Relaxed structures: amorphous Al0.9Mg0.1O1.05N0.26 on GaN

The learned potential PET-MAD made the insulator by melting and quenching. DFT then relaxed each cell, the stacks only partly.

A periodic stack with two interfaces, and hydrogen caps where the channel is cut (Al53Ga120H18Mg6N137O69), relaxed in r2SCAN:
403
Lattice="9.5674 5.5237 0 -9.5674 5.5237 0 0 0 47.2886" pbc="T T T"
Ga -3.22 5.528 0.003
Ga -1.554 2.84 0.073
Ga 1.572 2.802 0.122
Ga -0.013 5.619 0.075
Ga 3.195 5.563 0.1
Ga 1.547 8.322 0.164
N 3.183 1.842 0.581
N -3.174 1.897 0.587
N -4.839 4.646 0.583
N 7.952 4.631 0.569
N 4.82 4.682 0.637
N -3.238 7.383 0.602
N -0.007 1.872 0.714
N -8.026 4.657 0.668
N -1.61 4.667 0.684
N 1.587 4.652 0.688
N -0.077 7.443 0.7
N 3.191 7.408 0.691
Ga -0.004 1.839 2.629
Ga -7.981 4.62 2.605
Ga -4.795 4.608 2.566
Ga -1.598 4.609 2.616
Ga 1.594 4.611 2.627
Ga 4.799 4.618 2.579
Ga 7.967 4.608 2.55
Ga -6.371 7.358 2.573
Ga -3.194 7.367 2.572
Ga -0.018 7.378 2.627
Ga 3.198 7.371 2.617
Ga 6.377 7.363 2.557
N 0 0 3.237
N -4.784 2.762 3.237
N -1.595 2.762 3.237
N 1.595 2.762 3.237
N 4.784 2.762 3.237
N -6.378 5.524 3.237
N -3.189 5.524 3.237
N 0 5.524 3.237
N 3.189 5.524 3.237
N 6.378 5.524 3.237
N -1.595 8.286 3.237
N 1.595 8.286 3.237
Ga 0 0 5.194
Ga -4.784 2.762 5.194
Ga -1.595 2.762 5.194
Ga 1.595 2.762 5.194
Ga 4.784 2.762 5.194
Ga -6.378 5.524 5.194
Ga -3.189 5.524 5.194
Ga 0 5.524 5.194
Ga 3.189 5.524 5.194
Ga 6.378 5.524 5.194
Ga -1.595 8.286 5.194
Ga 1.595 8.286 5.194
N -3.189 1.841 5.834
N 0 1.841 5.834
N 3.189 1.841 5.834
N -7.973 4.603 5.834
N -4.784 4.603 5.834
N -1.595 4.603 5.834
N 1.595 4.603 5.834
N 4.784 4.603 5.834
N 7.973 4.603 5.834
N -3.189 7.365 5.834
N 0 7.365 5.834
N 3.189 7.365 5.834
Ga -3.189 1.841 7.791
Ga 0 1.841 7.791
Ga 3.189 1.841 7.791
Ga -7.973 4.603 7.791
Ga -4.784 4.603 7.791
Ga -1.595 4.603 7.791
Ga 1.595 4.603 7.791
Ga 4.784 4.603 7.791
Ga 7.973 4.603 7.791
Ga -3.189 7.365 7.791
Ga 0 7.365 7.791
Ga 3.189 7.365 7.791
N 0 0 8.432
N -4.784 2.762 8.432
N -1.595 2.762 8.432
N 1.595 2.762 8.432
N 4.784 2.762 8.432
N -6.378 5.524 8.432
N -3.189 5.524 8.432
N 0 5.524 8.432
N 3.189 5.524 8.432
N 6.378 5.524 8.432
N -1.595 8.286 8.432
N 1.595 8.286 8.432
Ga 0 0 10.389
Ga -4.784 2.762 10.389
Ga -1.595 2.762 10.389
Ga 1.595 2.762 10.389
Ga 4.784 2.762 10.389
Ga -6.378 5.524 10.389
Ga -3.189 5.524 10.389
Ga 0 5.524 10.389
Ga 3.189 5.524 10.389
Ga 6.378 5.524 10.389
Ga -1.595 8.286 10.389
Ga 1.595 8.286 10.389
N -3.189 1.841 11.029
N 0 1.841 11.029
N 3.189 1.841 11.029
N -7.973 4.603 11.029
N -4.784 4.603 11.029
N -1.595 4.603 11.029
N 1.595 4.603 11.029
N 4.784 4.603 11.029
N 7.973 4.603 11.029
N -3.189 7.365 11.029
N 0 7.365 11.029
N 3.189 7.365 11.029
H -3.189 1.841 12.049
H 0 1.841 12.049
H 3.189 1.841 12.049
H -7.973 4.603 12.049
H -1.595 4.603 12.049
H 4.784 4.603 12.049
H -3.189 7.365 12.049
H 0 7.365 12.049
H 3.189 7.365 12.049
H -3.189 1.841 16.009
H 0 1.841 16.009
H 3.189 1.841 16.009
H -7.973 4.603 16.009
H -1.595 4.603 16.009
H 4.784 4.603 16.009
H -3.189 7.365 16.009
H 0 7.365 16.009
H 3.189 7.365 16.009
N -3.189 1.841 17.029
N 0 1.841 17.029
N 3.189 1.841 17.029
N -7.973 4.603 17.029
N -4.784 4.603 17.029
N -1.595 4.603 17.029
N 1.595 4.603 17.029
N 4.784 4.603 17.029
N 7.973 4.603 17.029
N -3.189 7.365 17.029
N 0 7.365 17.029
N 3.189 7.365 17.029
Ga 0 0 17.669
Ga -4.784 2.762 17.669
Ga -1.595 2.762 17.669
Ga 1.595 2.762 17.669
Ga 4.784 2.762 17.669
Ga -6.378 5.524 17.669
Ga -3.189 5.524 17.669
Ga 0 5.524 17.669
Ga 3.189 5.524 17.669
Ga 6.378 5.524 17.669
Ga -1.595 8.286 17.669
Ga 1.595 8.286 17.669
N 0 0 19.626
N -4.784 2.762 19.626
N -1.595 2.762 19.626
N 1.595 2.762 19.626
N 4.784 2.762 19.626
N -6.378 5.524 19.626
N -3.189 5.524 19.626
N 0 5.524 19.626
N 3.189 5.524 19.626
N 6.378 5.524 19.626
N -1.595 8.286 19.626
N 1.595 8.286 19.626
Ga -3.189 1.841 20.266
Ga 0 1.841 20.266
Ga 3.189 1.841 20.266
Ga -7.973 4.603 20.266
Ga -4.784 4.603 20.266
Ga -1.595 4.603 20.266
Ga 1.595 4.603 20.266
Ga 4.784 4.603 20.266
Ga 7.973 4.603 20.266
Ga -3.189 7.365 20.266
Ga 0 7.365 20.266
Ga 3.189 7.365 20.266
N -3.189 1.841 22.223
N 0 1.841 22.223
N 3.189 1.841 22.223
N -7.973 4.603 22.223
N -4.784 4.603 22.223
N -1.595 4.603 22.223
N 1.595 4.603 22.223
N 4.784 4.603 22.223
N 7.973 4.603 22.223
N -3.189 7.365 22.223
N 0 7.365 22.223
N 3.189 7.365 22.223
Ga 0 0 22.863
Ga -4.784 2.762 22.863
Ga -1.595 2.762 22.863
Ga 1.595 2.762 22.863
Ga 4.784 2.762 22.863
Ga -6.378 5.524 22.863
Ga -3.189 5.524 22.863
Ga 0 5.524 22.863
Ga 3.189 5.524 22.863
Ga 6.378 5.524 22.863
Ga -1.595 8.286 22.863
Ga 1.595 8.286 22.863
N 0 0 24.82
N -4.784 2.762 24.82
N -1.595 2.762 24.82
N 1.595 2.762 24.82
N 4.784 2.762 24.82
N -6.378 5.524 24.82
N -3.189 5.524 24.82
N 0 5.524 24.82
N 3.189 5.524 24.82
N 6.378 5.524 24.82
N -1.595 8.286 24.82
N 1.595 8.286 24.82
Ga -0.004 1.847 25.439
Ga 3.181 1.843 25.432
Ga 1.592 10.126 25.441
Ga -4.776 4.594 25.461
Ga -1.585 4.609 25.485
Ga 1.6 4.614 25.501
Ga 4.79 4.595 25.462
Ga -3.184 7.358 25.471
Ga -0.002 7.357 25.482
Ga 3.192 7.36 25.496
Ga 6.381 7.355 25.46
Ga -1.591 10.112 25.478
N -0.019 1.848 27.368
N 3.145 1.815 27.356
N -4.779 4.542 27.406
N 4.84 4.537 27.396
N -1.559 4.595 27.429
N -3.178 7.311 27.403
N 0.028 7.333 27.422
N 6.391 7.293 27.4
N -1.545 10.058 27.444
N 1.59 10.12 27.385
N 1.651 4.614 27.466
N 3.202 7.341 27.497
Ga 0.002 0.026 27.99
Ga -1.61 2.751 28.012
Ga 1.579 2.753 28.017
Ga -6.366 5.507 27.95
Ga -4.793 8.204 27.989
Ga 1.591 8.292 28.017
Ga 6.436 5.44 28.05
Ga -3.184 5.472 28.086
Ga 3.289 5.472 28.132
Ga -1.581 8.191 28.134
Ga 4.823 8.232 28.084
Ga 0.036 5.507 28.185
O -5.055 7.767 29.749
O 0.244 0.328 29.841
O 1.23 2.89 29.835
O -6.456 5.384 29.815
O -1.677 2.71 29.883
O 3.81 5.343 29.91
O 6.546 5.286 29.941
O 5.178 7.939 29.923
O 1.356 8.648 29.91
N -3.332 5.276 29.969
N -1.563 7.985 30.036
N 0.085 5.701 30.098
Al -7.989 4.825 30.476
Al -0.211 1.98 30.677
Al -3.172 3.513 30.711
Al -5.014 6.011 30.748
Al 5.139 6.26 30.659
Al 0.242 7.475 30.668
Al -2.03 6.286 30.801
Al 1.096 4.341 30.933
Al -2.474 9.386 30.936
Al 4.009 3.239 31.139
O 5.615 3.562 31.819
O 0.081 3.381 31.94
O 2.648 4.2 31.884
O -4.959 4.68 31.983
O -5.609 7.167 32.072
O -0.944 1.188 32.164
O -8.167 5.088 32.181
O 5.415 6.608 32.299
O -1.279 9.417 32.259
O -2.538 3.633 32.407
O 0.292 7.194 32.397
N -2.601 6.585 32.546
Al -0.256 10.747 32.788
Al -1.081 2.791 33.084
Al -3.695 4.784 33.234
Mg -6.473 5.255 33.232
Al -4.144 7.7 33.209
Al -1.289 7.806 33.15
Al 2.91 4.422 33.632
Al 5.08 7.013 33.92
O 4.297 3.474 34.048
O 3.38 6.161 34.123
Mg 0.909 6.406 34.219
O -4.418 3.295 34.299
O -4.537 6.099 34.275
O 1.399 4.413 34.524
O -0.476 10.659 34.511
O -2.885 8.493 34.557
O -0.464 7.703 34.727
O 2.45 9.518 34.658
N -0.812 2.461 34.84
Al 8.016 6.367 35.077
N 6.192 5.997 35.327
Al 5.372 4.043 35.379
Mg 0.656 9.365 35.496
Al -5.669 3.712 35.567
Al 0.656 3.192 35.752
Al 3.113 6.167 35.902
Al -1.818 7.83 35.861
Al -4.284 6.347 36.039
O 1.472 6.626 36.18
O -2.45 6.208 36.282
O 3.908 4.706 36.425
O 4.061 7.557 36.354
O -4.469 8.058 36.526
N 2.036 2.222 36.609
N -5.418 5.115 36.785
Al 5.732 7.055 36.862
O -0.11 4.434 36.981
O -1.165 8.885 37.02
O 0.976 10.423 37.105
O -3.207 3.086 37.235
Al 3.519 3.11 37.206
Al -7.255 6.033 37.373
Al -1.711 5.16 37.568
Al 0.891 5.816 37.61
Al -4.449 4.104 38.078
Al -0.312 9.876 38.173
O 5.377 6.241 38.497
O 2.373 5.839 38.606
O -0.494 6.284 38.584
O -3.086 5.125 38.659
O 3.641 3.086 38.98
O 8.145 5.417 38.955
Al 3.775 6.931 39.039
N 3.807 8.701 39
N -7.125 5.855 39.229
O 0.628 8.855 39.402
Al 6.641 5.655 39.641
Al 2.328 9.621 39.571
Mg 2.677 4.45 39.973
Al -0.389 7.462 39.967
Al -6.432 7.256 40.069
Mg -3.023 5.844 40.386
N -2.016 7.544 40.657
O 5.744 4.437 40.758
O 3.6 6.345 40.859
O 2.012 2.875 40.994
O 6.499 6.822 41.116
O -3.624 4.104 41.209
N -4.968 6.66 41.207
O 0.779 6.687 41.281
Al -3.469 8.262 41.32
O 2.776 9.253 41.392
O -0.796 3.692 41.513
Al -5.237 4.696 41.535
Al -2.462 2.928 41.716
Al 5.099 5.793 41.707
Al 2.405 7.487 41.782
Al 0.756 2.933 42.2
Al -0.164 5.39 42.231
O -1.528 5.923 43.135
Al -5.11 6.857 43.056
O -3.836 8.225 43.133
N 1.091 4.452 43.29
O 4.641 5.296 43.294
O 0.106 1.707 43.375
O -4.911 4.999 43.37
O -2.716 2.712 43.483
O 2.889 1.839 43.64
N 2.787 7.474 43.552
Mg 3.08 3.798 44.29
Al -3.713 3.991 44.361
Al 4.484 6.584 44.537
Al 1.481 1.171 44.602
Al -1.48 1.425 44.556
Al 6.161 3.755 44.602
Al 2.936 9.007 44.721
Al 0.19 3.969 44.841
Al -1.645 6.415 44.76
Al 1.643 6.566 44.765
N 6.509 5.687 45.131
N -4.906 2.862 45.318
O -6.969 5.247 45.329
O -2.034 8.124 45.333
O -0.056 0.472 45.44
O -3.007 5.348 45.398
O 1.509 2.869 45.54
O -1.208 2.979 45.512
O 4.704 3.236 45.467
O 3.107 5.668 45.495
N 0.022 5.754 45.473
O 1.599 8.182 45.634
Ga 6.412 5.601 47.084
Ga -4.794 2.794 47.227
Ga -6.466 5.516 47.197
Ga -1.655 8.322 47.234
Ga -0.031 0.056 47.251
Ga 4.753 2.842 47.261

A periodic stack with two interfaces, and hydrogen caps where the channel is cut (Al53Ga120H18Mg6N137O69), relaxed in r2SCAN:
403
Lattice="9.5674 5.5237 0 -9.5674 5.5237 0 0 0 47.7373" pbc="T T T"
Ga -4.8 2.781 0.018
Ga -6.417 5.551 0.036
Ga 1.52 2.748 0.077
Ga -3.192 5.543 0.106
Ga 1.556 8.318 0.084
Ga 4.723 2.775 0.229
N -3.216 1.887 0.632
N 1.504 4.626 0.635
N 4.704 4.652 0.636
N 7.922 4.676 0.606
N -0.069 7.422 0.605
N 1.544 10.153 0.647
N -0.061 1.836 0.661
N 3.133 1.851 0.732
N -4.78 4.612 0.681
N -1.61 4.647 0.677
N -3.189 7.411 0.679
N 3.159 7.384 0.657
Ga -3.191 1.845 2.575
Ga -0.012 1.832 2.585
Ga 3.176 1.836 2.644
Ga -7.986 4.614 2.584
Ga -4.784 4.599 2.61
Ga -1.591 4.604 2.607
Ga 1.582 4.606 2.585
Ga 4.776 4.626 2.586
Ga 7.97 4.622 2.554
Ga -3.178 7.372 2.624
Ga -0.013 7.373 2.583
Ga 3.19 7.365 2.599
N 0 0 3.237
N -4.784 2.762 3.237
N -1.595 2.762 3.237
N 1.595 2.762 3.237
N 4.784 2.762 3.237
N -6.378 5.524 3.237
N -3.189 5.524 3.237
N 0 5.524 3.237
N 3.189 5.524 3.237
N 6.378 5.524 3.237
N -1.595 8.286 3.237
N 1.595 8.286 3.237
Ga 0 0 5.194
Ga -4.784 2.762 5.194
Ga -1.595 2.762 5.194
Ga 1.595 2.762 5.194
Ga 4.784 2.762 5.194
Ga -6.378 5.524 5.194
Ga -3.189 5.524 5.194
Ga 0 5.524 5.194
Ga 3.189 5.524 5.194
Ga 6.378 5.524 5.194
Ga -1.595 8.286 5.194
Ga 1.595 8.286 5.194
N -3.189 1.841 5.835
N 0 1.841 5.835
N 3.189 1.841 5.835
N -7.973 4.603 5.835
N -4.784 4.603 5.835
N -1.595 4.603 5.835
N 1.595 4.603 5.835
N 4.784 4.603 5.835
N 7.973 4.603 5.835
N -3.189 7.365 5.835
N 0 7.365 5.835
N 3.189 7.365 5.835
Ga -3.189 1.841 7.792
Ga 0 1.841 7.792
Ga 3.189 1.841 7.792
Ga -7.973 4.603 7.792
Ga -4.784 4.603 7.792
Ga -1.595 4.603 7.792
Ga 1.595 4.603 7.792
Ga 4.784 4.603 7.792
Ga 7.973 4.603 7.792
Ga -3.189 7.365 7.792
Ga 0 7.365 7.792
Ga 3.189 7.365 7.792
N 0 0 8.432
N -4.784 2.762 8.432
N -1.595 2.762 8.432
N 1.595 2.762 8.432
N 4.784 2.762 8.432
N -6.378 5.524 8.432
N -3.189 5.524 8.432
N 0 5.524 8.432
N 3.189 5.524 8.432
N 6.378 5.524 8.432
N -1.595 8.286 8.432
N 1.595 8.286 8.432
Ga 0 0 10.389
Ga -4.784 2.762 10.389
Ga -1.595 2.762 10.389
Ga 1.595 2.762 10.389
Ga 4.784 2.762 10.389
Ga -6.378 5.524 10.389
Ga -3.189 5.524 10.389
Ga 0 5.524 10.389
Ga 3.189 5.524 10.389
Ga 6.378 5.524 10.389
Ga -1.595 8.286 10.389
Ga 1.595 8.286 10.389
N -3.189 1.841 11.029
N 0 1.841 11.029
N 3.189 1.841 11.029
N -7.973 4.603 11.029
N -4.784 4.603 11.029
N -1.595 4.603 11.029
N 1.595 4.603 11.029
N 4.784 4.603 11.029
N 7.973 4.603 11.029
N -3.189 7.365 11.029
N 0 7.365 11.029
N 3.189 7.365 11.029
H -3.189 1.841 12.049
H 0 1.841 12.049
H 3.189 1.841 12.049
H -7.973 4.603 12.049
H -1.595 4.603 12.049
H 4.784 4.603 12.049
H -3.189 7.365 12.049
H 0 7.365 12.049
H 3.189 7.365 12.049
H -3.189 1.841 16.009
H 0 1.841 16.009
H 3.189 1.841 16.009
H -7.973 4.603 16.009
H -1.595 4.603 16.009
H 4.784 4.603 16.009
H -3.189 7.365 16.009
H 0 7.365 16.009
H 3.189 7.365 16.009
N -3.189 1.841 17.029
N 0 1.841 17.029
N 3.189 1.841 17.029
N -7.973 4.603 17.029
N -4.784 4.603 17.029
N -1.595 4.603 17.029
N 1.595 4.603 17.029
N 4.784 4.603 17.029
N 7.973 4.603 17.029
N -3.189 7.365 17.029
N 0 7.365 17.029
N 3.189 7.365 17.029
Ga 0 0 17.669
Ga -4.784 2.762 17.669
Ga -1.595 2.762 17.669
Ga 1.595 2.762 17.669
Ga 4.784 2.762 17.669
Ga -6.378 5.524 17.669
Ga -3.189 5.524 17.669
Ga 0 5.524 17.669
Ga 3.189 5.524 17.669
Ga 6.378 5.524 17.669
Ga -1.595 8.286 17.669
Ga 1.595 8.286 17.669
N 0 0 19.626
N -4.784 2.762 19.626
N -1.595 2.762 19.626
N 1.595 2.762 19.626
N 4.784 2.762 19.626
N -6.378 5.524 19.626
N -3.189 5.524 19.626
N 0 5.524 19.626
N 3.189 5.524 19.626
N 6.378 5.524 19.626
N -1.595 8.286 19.626
N 1.595 8.286 19.626
Ga -3.189 1.841 20.266
Ga 0 1.841 20.266
Ga 3.189 1.841 20.266
Ga -7.973 4.603 20.266
Ga -4.784 4.603 20.266
Ga -1.595 4.603 20.266
Ga 1.595 4.603 20.266
Ga 4.784 4.603 20.266
Ga 7.973 4.603 20.266
Ga -3.189 7.365 20.266
Ga 0 7.365 20.266
Ga 3.189 7.365 20.266
N -3.189 1.841 22.223
N 0 1.841 22.223
N 3.189 1.841 22.223
N -7.973 4.603 22.223
N -4.784 4.603 22.223
N -1.595 4.603 22.223
N 1.595 4.603 22.223
N 4.784 4.603 22.223
N 7.973 4.603 22.223
N -3.189 7.365 22.223
N 0 7.365 22.223
N 3.189 7.365 22.223
Ga 0 0 22.863
Ga -4.784 2.762 22.863
Ga -1.595 2.762 22.863
Ga 1.595 2.762 22.863
Ga 4.784 2.762 22.863
Ga -6.378 5.524 22.863
Ga -3.189 5.524 22.863
Ga 0 5.524 22.863
Ga 3.189 5.524 22.863
Ga 6.378 5.524 22.863
Ga -1.595 8.286 22.863
Ga 1.595 8.286 22.863
N 0 0 24.82
N -4.784 2.762 24.82
N -1.595 2.762 24.82
N 1.595 2.762 24.82
N 4.784 2.762 24.82
N -6.378 5.524 24.82
N -3.189 5.524 24.82
N 0 5.524 24.82
N 3.189 5.524 24.82
N 6.378 5.524 24.82
N -1.595 8.286 24.82
N 1.595 8.286 24.82
Ga 3.175 1.842 25.438
Ga -4.779 4.587 25.448
Ga -1.577 4.592 25.446
Ga 1.594 4.601 25.45
Ga 4.791 4.611 25.443
Ga -3.168 7.366 25.425
Ga -0.002 1.846 25.464
Ga 7.974 4.609 25.475
Ga 0.012 7.362 25.453
Ga 3.194 7.363 25.471
Ga 6.383 7.354 25.484
Ga 1.595 10.115 25.48
N 0.015 1.835 27.401
N -4.734 4.542 27.4
N -1.529 4.564 27.377
N 1.615 4.582 27.368
N 4.828 4.567 27.371
N -6.387 7.344 27.384
N -3.085 7.348 27.368
N 3.235 7.332 27.431
N 6.403 7.298 27.438
N 0.079 7.35 27.39
N -1.543 10.123 27.428
N 1.64 10.071 27.476
Ga -3.112 5.484 27.905
Ga -4.736 8.235 27.867
Ga 1.597 2.77 28.043
Ga -6.319 5.504 28.002
Ga 3.216 5.454 28.032
Ga -1.481 8.28 28.031
Ga -1.593 2.74 28.081
Ga 6.404 5.44 28.139
Ga -9.519 5.529 28.055
Ga 0.052 5.518 28.067
Ga 1.659 8.216 28.083
Ga 4.834 8.222 28.087
O -4.652 8.067 29.695
O -6.071 5.522 29.83
O -3.088 5.498 29.768
O -0.948 8.533 29.834
O 0.351 0.306 29.866
O 1.265 2.991 29.908
N 3.186 5.294 29.907
N -1.687 2.764 30.018
N 0.001 5.621 29.959
O 4.849 7.787 29.966
N 6.334 5.252 30.08
O 1.849 8.047 30.108
Al -4.569 6.371 30.355
Al -0.042 1.928 30.528
Al 4.641 4.185 30.547
Al -1.596 4.735 30.541
Al 1.548 4.635 30.696
Mg -7.707 4.745 30.701
Al 3.353 6.988 30.68
Al 6.441 7.119 30.666
Al 0.12 7.359 30.804
Al -2.056 9.53 30.897
O -2.719 8.174 31.797
O -4.535 6.103 32.038
N 4.195 3.615 32.137
O -0.206 1.681 32.229
O -1.512 5.148 32.199
O 3.865 6.724 32.339
O -1.178 10.189 32.273
O -3.036 1.766 32.441
N 1.545 5.037 32.433
N 0.021 7.628 32.647
N -7.727 4.867 32.733
Al -4.296 7.872 32.874
Al 3.271 4.866 33.057
Al -5.959 5.431 33.143
Al -9.422 5.589 33.089
Al 0.012 5.72 33.196
Mg -3.122 4.899 33.329
Al 4.994 7.689 33.312
Al -1.529 8.643 33.277
O -4.989 3.912 33.43
Al -1.467 2.071 33.466
Al 1.209 8.716 33.686
O -5.402 6.818 34.073
O -3.088 8.547 34.149
O -2.104 3.425 34.196
O -0.524 0.962 34.526
O 4.165 4.777 34.58
O -0.175 9.558 34.57
O 2.425 8.141 34.684
O -0.359 5.492 34.832
O -3.104 5.595 35.145
O 4.964 7.487 35.064
Al -5.75 3.371 35.334
Al 5.394 3.623 35.42
Al -1.666 4.59 35.512
Al -4.665 6.244 35.659
Al 4.563 5.955 35.849
Al -0.146 10.892 35.895
N -5.696 4.856 36.276
O 5.977 5.005 36.346
N -4.658 7.831 36.465
O -1.543 3.562 36.882
O 3.372 5.988 37.002
O -8.418 5.292 37.124
O 8.304 5.897 37.194
Al -1.508 2.102 37.693
Al -6.549 5.158 37.856
Mg 6.89 4.621 38.046
Al -4.453 7.834 38.18
Al 3.308 5.175 38.502
Al -9.327 5.583 38.748
O -2.749 7.937 38.697
O -5.624 6.616 38.795
O -2.991 1.947 38.862
O -5.724 3.754 38.941
O 4.858 4.025 38.935
O 2.019 4.128 38.88
N -0.246 1.926 39.146
Al 4.854 7.865 39.34
O -7.673 5.251 39.451
O 3.695 6.586 39.455
N -0.943 9.955 39.695
Al 1.047 3.147 39.849
Al -1.666 8.242 39.978
Al -1.711 2.088 40.201
Al -6.749 4.034 40.357
Al -6.177 6.723 40.46
Al 5.108 3.777 40.675
O 2.041 2.147 40.99
O -1.064 6.974 41.123
O -2.263 3.433 41.175
O -4.792 7.626 41.243
O 4.839 8.054 41.151
O 0.42 3.912 41.337
O 2.003 8.341 41.314
O -2.772 9.088 41.334
Al 8.096 4.838 41.44
O 4.082 4.932 41.393
Mg 3.366 6.78 41.363
O -6.103 5.262 41.476
O 7.35 6.442 41.494
Mg -1.145 4.926 41.665
Al -3.302 2.328 42.073
Al 1.338 2.884 42.531
Al -0.893 7.687 42.714
Al -3.936 7.665 42.844
Al 1.353 8.789 42.852
N -0.458 9.528 42.95
Al 3.911 4.78 43.083
Al -6.3 5.615 43.175
O 2.313 4.101 43.425
O 2.11 1.321 43.544
O -1.521 4.698 43.639
O 4.037 6.488 43.56
O -2.29 7.18 43.61
O 0.717 7.224 43.557
O -0.075 2.334 43.67
N 5.122 3.627 43.727
O -6.882 4 43.716
O -4.734 6.258 43.682
O -3.107 2.313 43.801
Al -1.537 3.067 44.299
Al -1.791 5.901 44.846
Al 5.241 6.928 44.803
Al -0.856 9.91 44.79
Al 0.917 1.406 44.875
Mg 2.969 3.601 45.18
Al 1.332 6.567 45.157
Al 5.94 3.844 45.284
Al -4.77 6.4 45.442
Al 3.108 9.227 45.406
N 0.061 0.04 45.712
N 5.993 5.576 45.79
O -0.26 6.031 45.832
O -1.91 8.796 45.762
N -6.164 5.399 45.943
O 2.573 5.498 45.892
O 1.72 8.186 45.92
O 4.51 8.201 45.86
O 1.618 2.556 46.009
O -1.581 3.15 45.99
O -3.154 5.855 45.967
O -4.826 8.138 46.079
Ga -0.037 0.042 47.595
Ga 6.321 5.609 47.628
Ga -1.612 2.8 47.729
Ga -0.08 5.564 47.715
Ga 3.091 5.562 47.707
Ga -1.656 8.39 47.708
